Relaxed crystal structures

Eu2Pd2In (C2/c), relaxed in r2SCAN:
{"group": "C2/c", "cell": {"a": 10.291, "b": 5.865, "c": 8.269, "beta": 104.78}, "sites": [["Eu", "8f", 0.1474, 0.1461, 0.1475], ["Pd", "8f", 0.1353, 0.363, 0.5024], ["In", "4e", 0, 0.6497, 0.25]]}

Pd2Pt2In (C2/m), relaxed in r2SCAN:
{"group": "I2/m", "cell": {"a": 6.307, "b": 4.039, "c": 6.242, "beta": 88.58}, "sites": [["In", "2a", 0, 0, 0], ["Pt", "4i", 0.1962, 0, 0.3998], ["Pd", "4i", 0.4015, 0, 0.8025]]}

Th2Ru2In (P4/mbm), relaxed in r2SCAN:
{"group": "P4/mbm", "cell": {"a": 7.649, "c": 3.83}, "sites": [["Th", "4h", 0.1682, 0.6682, 0.5], ["Ru", "4g", 0.3632, 0.8632, 0], ["In", "2a", 0, 0, 0]]}

Zr2Rh2In (P4/mbm), relaxed in r2SCAN:
{"group": "P4/mbm", "cell": {"a": 7.532, "c": 3.291}, "sites": [["Zr", "4h", 0.1673, 0.6673, 0.5], ["Rh", "4g", 0.3681, 0.8681, 0], ["In", "2a", 0, 0, 0]]}
